Relaxed surfaces of VCr2C (Cmcm)

Miller indices refer to the conventional cell with roughly a = 2.9 Å, b = 8.4 Å, c = 6.6 Å. A slab's termination, or an adsorbate's site, needn't be the most stable one. Unless it was free, the lattice is the bulk crystal's, which may come from another functional.

A (010) slab (6 C, 12 Cr and 6 V atoms), relaxed in r2SCAN:
24
Lattice="2.883 0 0 0 6.5686 0 0 0 26.1393" pbc="T T F"
V 0 4.926 7.429
Cr 1.441 0.441 8.04
Cr 1.441 2.844 8.04
C 0 1.642 8.919
C 1.441 4.926 8.973
Cr 0 3.623 9.719
Cr 0 6.229 9.719
V 1.441 1.642 10.552
V 1.441 4.926 11.408
Cr 0 0.38 12.248
Cr 0 2.905 12.248
C 1.441 1.642 12.994
C 0 4.926 13.145
Cr 1.441 3.664 13.892
Cr 1.441 6.189 13.892
V 0 1.642 14.732
V 0 4.926 15.588
Cr 1.441 0.339 16.42
Cr 1.441 2.945 16.42
C 0 1.642 17.166
C 1.441 4.926 17.22
Cr 0 3.725 18.099
Cr 0 6.128 18.099
V 1.441 1.642 18.711

A (010) slab (6 C, 12 Cr and 6 V atoms), relaxed in r2SCAN:
24
Lattice="2.883 0 0 0 6.5686 0 0 0 26.8856" pbc="T T F"
C 0 4.926 7.724
Cr 1.441 3.635 8.008
Cr 1.441 6.218 8.008
V 0 1.642 8.931
V 0 4.926 9.79
Cr 1.441 0.373 10.506
Cr 1.441 2.911 10.506
C 0 1.642 11.29
C 1.441 4.926 11.481
Cr 0 3.651 12.199
Cr 0 6.201 12.199
V 1.441 1.642 12.973
V 1.441 4.926 13.913
Cr 0 0.367 14.687
Cr 0 2.917 14.687
C 1.441 1.642 15.404
C 0 4.926 15.596
Cr 1.441 3.657 16.379
Cr 1.441 6.195 16.379
V 0 1.642 17.096
V 0 4.926 17.955
Cr 1.441 0.35 18.877
Cr 1.441 2.934 18.877
C 0 1.642 19.162

A (021) slab (6 C, 12 Cr and 6 V atoms), relaxed in r2SCAN:
24
Lattice="2.883 0 0 1.4415 7.7784 0 0 0 24.1318" pbc="T T F"
V 2.883 0.05 7.489
Cr 2.883 5.722 7.665
Cr 1.441 1.982 7.999
C 1.441 4.479 8.04
Cr 2.883 3.562 8.994
C 2.883 1.411 9.341
Cr 2.883 7.684 9.427
V 1.441 5.616 9.861
V 1.441 2.332 10.745
Cr 2.883 0.197 11.247
C 2.883 6.495 11.303
Cr 2.883 4.277 11.536
Cr 1.441 5.796 12.596
C 1.441 3.578 12.829
Cr 2.883 2.098 12.884
V 2.883 7.741 13.387
V 2.883 4.458 14.271
Cr 1.441 2.389 14.705
C 2.883 0.884 14.791
Cr 1.441 6.511 15.138
Cr 1.441 0.313 16.133
C 2.883 5.594 16.092
Cr 1.441 4.351 16.466
V 2.883 2.245 16.643

A (041) slab (12 C, 24 Cr and 12 V atoms), relaxed in r2SCAN:
48
Lattice="2.883 0 0 1.4415 13.782 0 0 0 25.8492" pbc="T T F"
Cr 1.441 11.667 7.265
C 2.883 0.522 7.892
Cr 1.441 1.801 7.879
Cr 1.441 9.59 8.011
V 2.883 7.403 8.068
V 2.883 3.954 8.157
C 2.883 11.004 8.513
Cr 2.883 13.115 8.522
Cr 1.441 5.676 9.195
C 1.441 7.895 9.576
Cr 2.883 9.354 9.839
V 2.883 1.087 9.954
Cr 1.441 3.236 10.012
V 1.441 11.535 10.042
C 2.883 4.7 10.35
Cr 2.883 6.877 10.649
Cr 2.883 13.21 11.248
C 1.441 1.621 11.569
V 1.441 8.619 11.85
Cr 2.883 3.048 11.86
V 1.441 5.198 11.968
Cr 2.883 10.787 12.021
C 1.441 12.221 12.361
Cr 2.883 0.624 12.644
Cr 2.883 6.933 13.205
C 2.883 9.118 13.489
Cr 1.441 10.552 13.828
V 1.441 2.359 13.881
Cr 2.883 4.508 13.989
V 2.883 12.719 13.999
C 1.441 5.935 14.281
Cr 1.441 8.129 14.601
Cr 2.883 0.68 15.201
C 2.883 2.856 15.499
Cr 1.441 4.32 15.837
V 2.883 9.803 15.807
V 2.883 6.47 15.895
Cr 1.441 11.984 16.01
C 2.883 13.444 16.273
Cr 1.441 1.88 16.655
Cr 1.441 8.224 17.327
C 1.441 10.334 17.337
V 2.883 3.603 17.693
V 2.883 0.154 17.782
Cr 2.883 11.748 17.838
Cr 1.441 5.756 17.971
C 2.883 7.034 17.957
Cr 2.883 9.672 18.584

A (130) slab (12 C, 24 Cr and 12 V atoms), relaxed in r2SCAN:
48
Lattice="6.0049 0 0 0 6.5686 0 0 0 25.6859" pbc="T T F"
C 1.473 4.926 7.422
V 3.602 4.926 7.717
Cr 5.842 3.692 7.794
Cr 5.842 6.161 7.794
Cr 1.968 0.331 7.938
Cr 1.968 2.954 7.938
C 0.408 1.642 8.063
V 4.259 1.642 8.223
C 5.318 4.926 9.319
V 1.54 4.926 9.597
Cr 3.733 3.638 9.735
Cr 3.733 6.214 9.735
Cr 5.967 0.378 9.884
Cr 5.967 2.906 9.884
V 2.15 1.642 10.15
C 4.416 1.642 10.392
C 3.24 4.926 11.291
V 5.43 4.926 11.491
Cr 1.686 3.655 11.745
Cr 1.686 6.198 11.745
Cr 3.869 0.377 11.945
Cr 3.869 2.907 11.945
V 0.097 1.642 12.164
C 2.311 1.642 12.392
C 1.17 4.926 13.294
V 3.384 4.926 13.522
Cr 5.617 3.662 13.741
Cr 5.617 6.191 13.741
Cr 1.795 0.371 13.941
Cr 1.795 2.914 13.941
V 4.056 1.642 14.195
C 0.241 1.642 14.394
C 5.07 4.926 15.294
V 1.331 4.926 15.536
Cr 3.519 3.662 15.802
Cr 3.519 6.191 15.802
Cr 5.753 0.354 15.95
Cr 5.753 2.93 15.95
V 1.941 1.642 16.089
C 4.168 1.642 16.367
V 5.227 4.926 17.463
C 3.073 4.926 17.622
Cr 1.513 3.615 17.748
Cr 1.513 6.238 17.748
Cr 3.644 0.408 17.892
Cr 3.644 2.877 17.892
V 5.884 1.642 17.969
C 2.008 1.642 18.264

A (131) slab (12 C, 24 Cr and 12 V atoms), relaxed in r2SCAN:
48
Lattice="6.0049 0 0 2.0762 6.8664 0 0 0 25.6336" pbc="T T F"
Cr 4.13 6.672 7.512
V 4.298 0.961 8.016
C 0.523 0.94 8.117
Cr 2.013 2.27 8.098
Cr 5.868 3.017 8.123
C 1.52 4.237 8.081
V 3.632 4.184 8.367
Cr 5.843 5.334 8.693
Cr 2.003 6.055 8.948
V 2.173 0.286 9.713
C 5.347 3.703 9.939
C 4.44 0.241 10.01
Cr 5.997 1.609 9.981
Cr 3.775 2.358 9.959
V 1.548 3.631 10.187
Cr 3.733 4.801 10.685
Cr 5.945 5.451 11.063
V 2.17 6.555 11.615
Cr 3.884 1.001 11.845
C 3.249 3.126 11.827
Cr 1.703 1.785 11.892
C 4.405 6.514 11.912
V 5.443 3.072 12.051
Cr 1.685 4.214 12.611
Cr 3.872 4.857 13.023
V 6.12 6 13.583
Cr 1.778 0.42 13.741
C 1.153 2.557 13.721
Cr 5.602 1.204 13.789
C 2.308 5.946 13.807
V 3.387 2.516 14.019
Cr 5.617 3.621 14.571
Cr 1.824 4.27 14.948
V 4.009 5.441 15.446
C 5.046 1.964 15.624
Cr 3.488 0.596 15.652
C 6.215 5.368 15.695
Cr 7.787 6.713 15.674
V 1.308 1.919 15.92
Cr 3.554 3.017 16.685
Cr 5.719 3.737 16.94
V 1.925 4.888 17.266
C 2.958 1.265 17.517
Cr 5.694 6.054 17.51
Cr 3.545 6.802 17.536
V 5.188 1.244 17.617
C 4.037 4.834 17.553
Cr 1.427 2.4 18.122

A (112) slab (10 C, 20 Cr and 10 V atoms), relaxed in r2SCAN:
40
Lattice="4.4085 0 0 1.8854 8.5345 0 0 0 24.0536" pbc="T T F"
C 3.713 8.451 7.449
Cr 2.726 1.668 7.453
Cr 3.693 6.527 7.795
V 4.1 3.837 7.893
Cr 1.683 5.38 7.993
V 5.826 7.955 7.968
C 1.897 3.388 8.144
Cr 0.688 1.648 8.381
C 2.51 6.764 9.437
Cr 3.744 8.426 9.459
V 2.983 2.126 9.786
Cr 2.752 4.736 9.84
Cr 5.132 3.613 9.979
V 4.825 6.2 9.997
C 0.962 1.629 10.429
Cr 6.079 8.48 10.479
C 1.575 4.994 11.524
Cr 2.751 6.681 11.467
V 2.103 0.399 11.926
Cr 1.806 2.993 11.97
Cr 4.183 1.9 12.083
V 3.886 4.493 12.127
C 1.891 8.433 12.53
Cr 5.124 6.746 12.586
C 5.027 3.263 13.624
Cr 1.795 4.947 13.575
Cr 0.857 1.279 14.074
V 3.049 7.227 14.057
Cr 3.237 0.157 14.213
V 3.006 2.766 14.268
Cr 4.131 5.001 14.594
C 5.365 6.663 14.617
Cr 0.893 3.244 15.673
C 4.093 1.505 15.91
V 2.048 5.472 16.085
Cr 1.783 8.048 16.06
V 1.889 1.056 16.16
Cr 4.181 6.9 16.259
Cr 3.263 3.224 16.601
C 4.162 4.976 16.605

A (023) slab (12 C, 24 Cr and 12 V atoms), relaxed in r2SCAN:
48
Lattice="2.883 0 0 1.4415 14.1195 0 0 0 25.3004" pbc="T T F"
C 1.441 13.616 7.556
Cr 2.883 3.165 7.682
V 2.883 6.967 7.744
Cr 2.883 9.912 7.706
Cr 1.441 4.9 7.854
Cr 2.883 12.323 7.926
V 1.441 0.891 8.024
C 1.441 8.565 8.396
C 1.441 3.161 9.145
V 1.441 10.67 9.455
Cr 1.441 13.41 9.54
Cr 1.441 6.834 9.712
Cr 2.883 1.881 9.887
V 2.883 4.68 9.94
Cr 2.883 8.651 9.901
C 2.883 12.206 10.277
C 2.883 6.909 11.215
Cr 1.441 3.039 11.337
V 1.441 0.291 11.379
Cr 2.883 10.471 11.675
Cr 1.441 12.276 11.764
Cr 1.441 5.616 11.915
C 2.883 1.805 12.147
V 1.441 8.387 12.05
C 1.441 10.523 13.153
V 2.883 3.941 13.25
Cr 2.883 6.712 13.386
Cr 2.883 0.052 13.537
Cr 1.441 1.857 13.625
V 2.883 12.037 13.921
Cr 2.883 9.289 13.964
C 1.441 5.419 14.085
C 1.441 0.122 15.023
Cr 1.441 3.677 15.4
V 1.441 7.648 15.361
Cr 1.441 10.447 15.414
Cr 2.883 5.494 15.588
V 2.883 1.658 15.846
Cr 1.441 13.037 15.761
C 2.883 9.167 16.155
C 2.883 3.763 16.904
V 2.883 11.437 17.277
Cr 1.441 0.005 17.374
Cr 2.883 7.428 17.447
Cr 1.441 2.416 17.594
V 1.441 5.361 17.556
Cr 1.441 9.163 17.619
C 1.441 12.832 17.745
